Relaxed structures from a DFT study of a Ga vacancy near the interface of pseudomorphic Al0.5Ga0.5N on GaN(0001)

They can include metastable forms and reference structures, such as a clean host or a free molecule. Learned potentials proposed many of the starting structures, and made any amorphous part.

A periodic cell (Al40Ga119N160, charge -2, net moment 1 μB), relaxed in HSE06:
319
Lattice="12.7344 0 0 0 11.0283 0 0 0 25.6158" pbc="T T T"
N 0.001 1.839 0.731
N 3.182 1.835 0.687
N 6.373 1.84 0.735
N 9.549 1.838 0.688
N 1.589 4.587 0.686
N 4.779 4.589 0.74
N 7.959 4.594 0.69
N 11.144 4.597 0.731
N 3.188 7.354 0.689
N 6.374 7.355 0.697
N 9.555 7.354 0.735
N 12.728 7.354 0.685
N 1.589 10.113 0.732
N 4.781 10.113 0.692
N 7.965 10.113 0.735
N 11.139 10.109 0.687
Ga 1.596 0.92 1.34
Ga 4.771 0.917 1.329
Ga 7.965 0.923 1.345
Ga 11.139 0.916 1.328
Ga 0.006 3.68 1.34
Ga 3.177 3.672 1.327
Ga 6.373 3.679 1.347
Ga 9.548 3.675 1.33
Ga 1.598 6.436 1.298
Ga 4.77 6.442 1.319
Ga 7.957 6.431 1.333
Ga 11.151 6.437 1.341
Ga 3.188 9.182 1.316
Ga 6.364 9.19 1.331
Ga 9.557 9.193 1.344
Ga 12.731 9.187 1.324
N 1.593 0.921 3.304
N 4.774 0.919 3.298
N 7.962 0.92 3.307
N 11.14 0.918 3.297
N 0.001 3.677 3.304
N 3.181 3.674 3.297
N 6.371 3.677 3.308
N 9.549 3.675 3.298
N 1.591 6.433 3.282
N 4.777 6.435 3.294
N 7.959 6.431 3.3
N 11.144 6.434 3.305
N 3.186 9.19 3.292
N 6.367 9.19 3.299
N 9.553 9.191 3.307
N 12.731 9.189 3.295
Ga 0 1.838 3.925
Ga 3.184 1.839 3.928
Ga 6.366 1.837 3.928
Ga 9.552 1.839 3.931
Ga 1.593 4.599 3.921
Ga 4.773 4.598 3.919
Ga 7.961 4.595 3.932
Ga 11.142 4.595 3.926
Ga 0.005 7.351 3.921
Ga 3.182 7.352 3.914
Ga 6.365 7.351 3.924
Ga 9.551 7.352 3.927
Ga 1.593 10.107 3.917
Ga 4.773 10.108 3.923
Ga 7.958 10.109 3.928
Ga 11.145 10.109 3.929
N 3.183 1.838 5.89
N 6.367 1.838 5.89
N 9.55 1.838 5.891
N 12.733 1.838 5.888
N 1.591 4.596 5.885
N 4.774 4.595 5.885
N 7.959 4.595 5.892
N 11.141 4.594 5.888
N 0 7.352 5.886
N 3.183 7.352 5.881
N 6.367 7.352 5.888
N 9.55 7.352 5.889
N 1.591 10.108 5.883
N 4.774 10.109 5.887
N 7.958 10.109 5.89
N 11.142 10.11 5.89
Ga 1.59 0.917 6.518
Ga 4.774 0.918 6.52
Ga 7.958 0.919 6.523
Ga 11.143 0.919 6.522
Ga 0 3.676 6.519
Ga 3.183 3.677 6.518
Ga 6.365 3.676 6.521
Ga 9.551 3.676 6.523
Ga 1.592 6.433 6.517
Ga 4.773 6.433 6.517
Ga 7.958 6.434 6.521
Ga 11.143 6.433 6.52
Ga 0.001 9.19 6.518
Ga 3.182 9.189 6.516
Ga 6.366 9.19 6.519
Ga 9.55 9.19 6.522
N 1.589 0.918 8.477
N 4.774 0.918 8.476
N 7.957 0.919 8.481
N 11.14 0.919 8.478
N 3.182 3.676 8.475
N 6.365 3.676 8.48
N 9.549 3.675 8.479
N 12.732 3.675 8.478
N 1.59 6.433 8.474
N 4.773 6.432 8.477
N 7.957 6.433 8.478
N 11.14 6.432 8.479
N 3.181 9.189 8.476
N 6.366 9.19 8.477
N 9.549 9.19 8.48
N 12.732 9.19 8.475
Ga 3.182 1.838 9.112
Ga 6.364 1.837 9.118
Ga 9.55 1.838 9.118
Ga 12.732 1.837 9.118
Ga 1.591 4.595 9.113
Ga 4.772 4.594 9.117
Ga 7.958 4.595 9.116
Ga 11.14 4.594 9.118
Ga 0 7.352 9.113
Ga 3.18 7.351 9.115
Ga 6.366 7.352 9.114
Ga 9.548 7.351 9.118
Ga 1.589 10.108 9.115
Ga 4.774 10.109 9.113
Ga 7.956 10.108 9.118
Ga 11.142 10.109 9.115
N 3.183 1.838 11.062
N 6.363 1.836 11.073
N 9.551 1.839 11.071
N 12.729 1.836 11.072
N 1.591 4.595 11.064
N 4.77 4.593 11.072
N 7.959 4.595 11.068
N 11.137 4.593 11.073
N 3.178 7.349 11.068
N -0.001 7.352 11.063
N 6.367 7.352 11.066
N 9.546 7.351 11.072
N 1.586 10.107 11.068
N 4.775 10.11 11.064
N 7.955 10.108 11.072
N 11.141 10.111 11.066
Ga 1.591 0.919 11.708
Ga 4.769 0.917 11.719
Ga 7.958 0.92 11.712
Ga 11.139 0.917 11.723
Ga -0.001 3.676 11.71
Ga 3.177 3.672 11.718
Ga 6.367 3.676 11.709
Ga 9.547 3.675 11.724
Ga 1.587 6.431 11.72
Ga 4.772 6.434 11.71
Ga 7.955 6.431 11.719
Ga 11.143 6.433 11.709
Ga 3.182 9.189 11.707
Ga 6.362 9.189 11.715
Ga 9.551 9.191 11.71
Ga 12.729 9.188 11.718
N 3.211 9.207 13.647
N 1.62 0.937 13.651
N 4.742 0.902 13.675
N 7.987 0.937 13.659
N 11.109 0.901 13.681
N 0.026 3.692 13.653
N 3.15 3.653 13.673
N 6.397 3.692 13.655
N 9.518 3.659 13.684
N 1.557 6.413 13.671
N 7.927 6.415 13.678
N 11.169 6.449 13.653
N 4.801 6.451 13.655
N 6.338 9.173 13.669
N 9.578 9.208 13.656
N 12.698 9.172 13.669
Ga 0.004 1.839 14.294
Al 3.178 1.832 14.278
Ga 6.364 1.838 14.293
Al 9.548 1.837 14.276
Al 1.587 4.594 14.277
Ga 4.771 4.592 14.28
Al 7.954 4.595 14.276
Ga 11.147 4.598 14.294
Ga 3.173 7.356 14.3
Al 6.363 7.354 14.263
Ga 9.553 7.353 14.29
Al 12.732 7.351 14.276
Ga 1.59 10.108 14.289
Al 4.771 10.106 14.268
Ga 7.958 10.11 14.29
Al 11.141 10.106 14.275
N 1.559 4.561 16.148
N 6.335 7.34 16.146
N 12.691 7.339 16.147
N 4.755 10.091 16.141
N 3.149 1.808 16.166
N 9.516 1.823 16.165
N 0.025 1.85 16.237
N 6.393 1.858 16.24
N 4.796 4.605 16.223
N 7.921 4.581 16.166
N 11.17 4.614 16.242
N 3.204 7.369 16.236
N 9.573 7.371 16.238
N 1.606 10.123 16.218
N 7.987 10.129 16.239
N 11.103 10.092 16.162
Al 1.595 0.904 16.828
Ga 4.758 0.897 16.834
Al 7.961 0.927 16.812
Ga 11.134 0.911 16.82
Al 0.012 3.68 16.824
Ga 3.16 3.666 16.818
Al 6.362 3.683 16.814
Ga 9.54 3.676 16.822
Al 4.76 6.444 16.763
Ga 7.941 6.437 16.819
Al 11.156 6.444 16.822
Ga 6.346 9.189 16.818
Al 9.555 9.196 16.813
Ga 12.729 9.176 16.822
Ga 1.58 6.427 16.892
Al 3.188 9.196 16.862
N 5.028 6.327 18.623
N 3.241 9.396 18.646
N 1.601 0.948 18.712
N 7.995 0.948 18.703
N 0 3.649 18.709
N 6.4 3.705 18.705
N 1.379 6.298 18.729
N 11.128 6.461 18.708
N 9.577 9.216 18.705
N 4.771 0.938 18.783
N 11.094 0.889 18.773
N 3.139 3.644 18.77
N 9.508 3.662 18.776
N 7.922 6.427 18.776
N 6.344 9.189 18.773
N 12.692 9.169 18.77
Ga -0.001 1.825 19.347
Al 3.166 1.819 19.337
Al 9.545 1.839 19.341
Ga 6.378 1.855 19.347
Al 1.557 4.606 19.331
Al 7.945 4.604 19.343
Ga 11.159 4.61 19.334
Al 0.015 7.325 19.329
Ga 9.554 7.365 19.348
Ga 1.646 10.063 19.332
Al 4.739 10.108 19.34
Ga 7.966 10.126 19.344
Al 11.143 10.096 19.341
Ga 4.746 4.567 19.371
Al 6.383 7.393 19.375
N 3.147 1.815 21.239
N 9.515 1.82 21.238
N 1.549 4.555 21.237
N 7.923 4.58 21.24
N 12.687 7.332 21.235
N 4.752 10.102 21.245
N 11.104 10.087 21.238
N 0.021 1.849 21.315
N 6.405 1.862 21.313
N 4.806 4.603 21.316
N 11.168 4.614 21.305
N 6.34 7.339 21.252
N 9.576 7.373 21.313
N 1.618 10.126 21.31
N 7.991 10.132 21.31
N 3.231 7.362 21.549
Ga 1.623 6.446 21.799
Al 3.191 9.156 21.843
Al 1.595 0.909 21.862
Ga 4.763 0.912 21.865
Al 7.964 0.924 21.872
Ga 11.133 0.908 21.867
Al 0.006 3.679 21.865
Ga 3.161 3.673 21.866
Al 6.37 3.682 21.875
Ga 9.542 3.675 21.863
Al 4.755 6.448 21.879
Ga 7.947 6.433 21.876
Al 11.155 6.44 21.864
Ga 0.003 9.175 21.855
Ga 6.346 9.192 21.874
Al 9.557 9.195 21.871
N 1.624 0.947 23.769
N 4.748 0.91 23.836
N 7.997 0.939 23.773
N 11.105 0.897 23.834
N 0.028 3.691 23.77
N 3.151 3.656 23.836
N 6.411 3.693 23.775
N 9.517 3.656 23.832
N 1.53 6.397 23.836
N 4.856 6.429 23.802
N 7.936 6.414 23.84
N 11.172 6.453 23.769
N 6.337 9.172 23.842
N 9.586 9.211 23.773
N 12.699 9.171 23.832
N 3.222 9.253 23.786
Ga 3.188 7.355 24.27
Ga 0.005 1.841 24.382
Al 3.179 1.838 24.393
Ga 6.374 1.842 24.388
Al 9.549 1.836 24.397
Al 1.584 4.6 24.388
Ga 4.784 4.595 24.393
Al 7.958 4.594 24.4
Ga 11.15 4.6 24.383
Al 0.003 7.345 24.386
Al 6.372 7.348 24.407
Ga 9.561 7.355 24.388
Ga 1.601 10.115 24.38
Al 4.77 10.115 24.398
Ga 7.965 10.111 24.389
Al 11.144 10.104 24.395

A periodic cell (Al40Ga119N160, charge -3), relaxed in HSE06:
319
Lattice="12.7344 0 0 0 11.0283 0 0 0 25.6158" pbc="T T T"
N -0.001 1.84 0.732
N 3.182 1.835 0.685
N 6.373 1.841 0.733
N 9.549 1.839 0.688
N 1.589 4.585 0.686
N 4.779 4.588 0.735
N 7.959 4.595 0.688
N 11.144 4.597 0.731
N 3.187 7.354 0.669
N 6.375 7.356 0.693
N 9.554 7.355 0.735
N 12.725 7.356 0.687
N 1.587 10.115 0.735
N 4.782 10.114 0.692
N 7.965 10.113 0.734
N 11.138 10.11 0.688
Ga 1.597 0.921 1.337
Ga 4.771 0.918 1.323
Ga 7.964 0.923 1.34
Ga 11.139 0.917 1.325
Ga 0.006 3.681 1.336
Ga 3.178 3.673 1.319
Ga 6.371 3.681 1.339
Ga 9.547 3.676 1.325
Ga 1.603 6.439 1.282
Ga 4.765 6.445 1.3
Ga 7.955 6.432 1.326
Ga 11.15 6.438 1.338
Ga 3.188 9.176 1.3
Ga 6.364 9.189 1.325
Ga 9.556 9.193 1.34
Ga 12.73 9.188 1.321
N 1.593 0.922 3.304
N 4.773 0.92 3.296
N 7.961 0.921 3.305
N 11.14 0.918 3.296
N 0 3.677 3.303
N 3.181 3.674 3.293
N 6.371 3.677 3.305
N 9.549 3.675 3.296
N 1.591 6.433 3.275
N 4.776 6.436 3.285
N 7.959 6.431 3.297
N 11.143 6.434 3.304
N 3.185 9.19 3.285
N 6.367 9.191 3.297
N 9.553 9.192 3.306
N 12.73 9.19 3.295
Ga -0.001 1.838 3.922
Ga 3.184 1.84 3.924
Ga 6.365 1.838 3.923
Ga 9.552 1.839 3.928
Ga 1.593 4.601 3.915
Ga 4.773 4.6 3.912
Ga 7.96 4.596 3.927
Ga 11.142 4.595 3.923
Ga 0.006 7.351 3.916
Ga 3.182 7.352 3.905
Ga 6.363 7.351 3.917
Ga 9.55 7.352 3.923
Ga 1.595 10.106 3.912
Ga 4.772 10.108 3.916
Ga 7.957 10.109 3.924
Ga 11.144 10.11 3.927
N 3.183 1.838 5.887
N 6.367 1.838 5.886
N 9.55 1.839 5.889
N 12.733 1.838 5.886
N 1.591 4.596 5.881
N 4.774 4.596 5.88
N 7.959 4.595 5.889
N 11.141 4.595 5.886
N 0 7.352 5.882
N 3.182 7.352 5.876
N 6.366 7.352 5.883
N 9.55 7.352 5.887
N 1.591 10.109 5.88
N 4.774 10.109 5.882
N 7.958 10.11 5.888
N 11.142 10.11 5.889
Ga 1.591 0.917 6.516
Ga 4.774 0.918 6.517
Ga 7.957 0.919 6.521
Ga 11.142 0.919 6.521
Ga 0 3.677 6.518
Ga 3.183 3.678 6.514
Ga 6.364 3.677 6.518
Ga 9.55 3.676 6.522
Ga 1.592 6.434 6.514
Ga 4.772 6.433 6.513
Ga 7.957 6.434 6.519
Ga 11.143 6.433 6.518
Ga 0.001 9.189 6.516
Ga 3.182 9.188 6.513
Ga 6.365 9.19 6.516
Ga 9.55 9.19 6.521
N 1.589 0.918 8.474
N 4.774 0.918 8.472
N 7.957 0.919 8.479
N 11.14 0.919 8.477
N 3.182 3.676 8.471
N 6.365 3.676 8.476
N 9.549 3.675 8.477
N 12.732 3.676 8.476
N 1.59 6.433 8.47
N 4.773 6.432 8.472
N 7.957 6.433 8.474
N 11.14 6.432 8.476
N 3.181 9.189 8.471
N 6.366 9.19 8.472
N 9.549 9.19 8.478
N 12.732 9.19 8.472
Ga 3.183 1.838 9.113
Ga 6.364 1.837 9.119
Ga 9.55 1.839 9.12
Ga 12.732 1.837 9.119
Ga 1.591 4.596 9.114
Ga 4.772 4.594 9.117
Ga 7.958 4.595 9.117
Ga 11.14 4.594 9.12
Ga 0 7.352 9.114
Ga 3.18 7.351 9.115
Ga 6.365 7.352 9.114
Ga 9.548 7.351 9.119
Ga 1.589 10.107 9.116
Ga 4.774 10.109 9.113
Ga 7.956 10.108 9.118
Ga 11.142 10.109 9.116
N 3.183 1.837 11.059
N 6.363 1.836 11.07
N 9.55 1.84 11.069
N 12.729 1.836 11.07
N 1.591 4.595 11.061
N 4.77 4.592 11.067
N 7.959 4.595 11.065
N 11.137 4.593 11.072
N 3.178 7.349 11.063
N 0 7.352 11.061
N 6.367 7.352 11.061
N 9.546 7.35 11.07
N 1.587 10.107 11.066
N 4.775 10.11 11.06
N 7.955 10.108 11.07
N 11.141 10.111 11.064
Ga 1.592 0.918 11.712
Ga 4.769 0.917 11.723
Ga 7.957 0.92 11.716
Ga 11.139 0.917 11.727
Ga 0 3.677 11.715
Ga 3.178 3.672 11.723
Ga 6.365 3.677 11.715
Ga 9.546 3.676 11.729
Ga 1.589 6.431 11.726
Ga 4.772 6.434 11.713
Ga 7.953 6.431 11.724
Ga 11.143 6.434 11.714
Ga 3.182 9.188 11.712
Ga 6.362 9.188 11.719
Ga 9.55 9.19 11.714
Ga 12.73 9.187 11.722
N 4.802 6.45 13.647
N 3.212 9.206 13.646
N 1.62 0.936 13.65
N 4.742 0.902 13.674
N 7.987 0.937 13.659
N 11.109 0.901 13.681
N 0.026 3.692 13.654
N 3.149 3.652 13.671
N 6.397 3.693 13.653
N 9.517 3.659 13.685
N 1.559 6.413 13.671
N 7.927 6.414 13.675
N 11.169 6.449 13.654
N 6.337 9.173 13.666
N 9.578 9.207 13.656
N 12.698 9.171 13.669
Ga 0.005 1.839 14.3
Al 3.179 1.834 14.286
Ga 6.363 1.841 14.303
Al 9.546 1.837 14.283
Al 1.591 4.595 14.285
Ga 4.771 4.597 14.298
Al 7.95 4.596 14.286
Ga 11.147 4.599 14.302
Al 0 7.35 14.284
Ga 3.182 7.352 14.319
Al 6.359 7.352 14.276
Ga 9.55 7.351 14.301
Ga 1.593 10.106 14.296
Al 4.77 10.104 14.276
Ga 7.956 10.108 14.298
Al 11.14 10.105 14.281
N 6.338 7.344 16.144
N 4.755 10.089 16.143
N 3.149 1.804 16.168
N 9.516 1.824 16.168
N 0.026 1.851 16.24
N 6.394 1.855 16.242
N 1.561 4.562 16.152
N 4.795 4.597 16.221
N 7.92 4.581 16.17
N 11.171 4.614 16.245
N 12.693 7.34 16.15
N 3.211 7.368 16.238
N 9.575 7.37 16.24
N 1.605 10.123 16.22
N 7.989 10.129 16.24
N 11.103 10.092 16.164
Al 1.599 0.904 16.836
Ga 4.759 0.892 16.843
Al 7.959 0.924 16.821
Ga 11.134 0.912 16.825
Al 0.017 3.684 16.831
Ga 3.169 3.669 16.83
Al 6.357 3.688 16.836
Ga 9.536 3.679 16.83
Ga 7.927 6.439 16.843
Al 11.158 6.446 16.829
Ga 6.344 9.178 16.828
Al 9.554 9.193 16.819
Ga 12.73 9.175 16.827
Ga 1.599 6.434 16.907
Al 4.773 6.439 16.874
Al 3.19 9.186 16.874
N 4.991 6.351 18.65
N 3.224 9.421 18.649
N 8.002 0.932 18.709
N 1.598 0.958 18.717
N 0.002 3.653 18.714
N 6.421 3.67 18.715
N 1.363 6.297 18.736
N 11.133 6.464 18.712
N 9.582 9.216 18.708
N 4.774 0.93 18.789
N 11.096 0.89 18.778
N 3.146 3.643 18.776
N 9.516 3.659 18.782
N 7.958 6.428 18.789
N 6.344 9.178 18.777
N 12.688 9.173 18.774
Ga -0.001 1.832 19.347
Al 3.175 1.827 19.337
Al 9.543 1.835 19.342
Ga 6.383 1.85 19.347
Al 1.572 4.608 19.329
Ga 4.767 4.648 19.332
Al 7.94 4.604 19.338
Ga 11.161 4.614 19.334
Al 0.01 7.326 19.33
Al 6.326 7.33 19.338
Ga 1.639 10.076 19.333
Al 4.739 10.094 19.337
Ga 7.958 10.108 19.343
Al 11.14 10.097 19.343
Ga 9.554 7.361 19.35
N 3.148 1.813 21.243
N 9.515 1.819 21.242
N 1.548 4.554 21.239
N 7.925 4.579 21.243
N 6.343 7.336 21.249
N 12.681 7.336 21.239
N 4.75 10.098 21.249
N 11.103 10.089 21.243
N 0.019 1.851 21.319
N 6.407 1.855 21.32
N 4.807 4.599 21.316
N 11.169 4.615 21.31
N 9.579 7.375 21.322
N 1.611 10.132 21.316
N 7.992 10.128 21.315
N 3.212 7.369 21.648
Ga 1.608 6.44 21.798
Al 4.758 6.444 21.85
Al 3.186 9.17 21.85
Al 1.595 0.915 21.861
Ga 4.766 0.909 21.859
Al 7.963 0.92 21.869
Ga 11.132 0.909 21.865
Al 0.006 3.68 21.863
Ga 3.172 3.677 21.851
Al 6.365 3.682 21.862
Ga 9.54 3.676 21.859
Ga 7.942 6.436 21.863
Al 11.151 6.442 21.865
Ga 0.001 9.177 21.855
Ga 6.345 9.179 21.86
Al 9.555 9.194 21.87
N 4.749 0.913 23.838
N 7.999 0.937 23.775
N 11.105 0.897 23.838
N 1.621 0.951 23.772
N 0.025 3.69 23.772
N 3.149 3.657 23.834
N 6.414 3.691 23.772
N 9.518 3.655 23.834
N 1.514 6.389 23.844
N 4.866 6.424 23.795
N 7.938 6.414 23.839
N 11.169 6.453 23.773
N 6.337 9.173 23.841
N 9.586 9.212 23.776
N 12.697 9.172 23.836
N 3.22 9.275 23.795
Ga 3.188 7.355 24.197
Ga 0.003 1.843 24.38
Al 3.18 1.841 24.387
Ga 6.375 1.844 24.38
Al 9.549 1.837 24.394
Al 1.584 4.598 24.384
Ga 4.786 4.596 24.379
Al 7.957 4.595 24.391
Ga 11.149 4.601 24.379
Al 0 7.344 24.386
Al 6.372 7.347 24.397
Ga 9.558 7.354 24.382
Ga 1.598 10.12 24.38
Al 4.773 10.119 24.395
Ga 7.962 10.11 24.383
Al 11.143 10.105 24.393
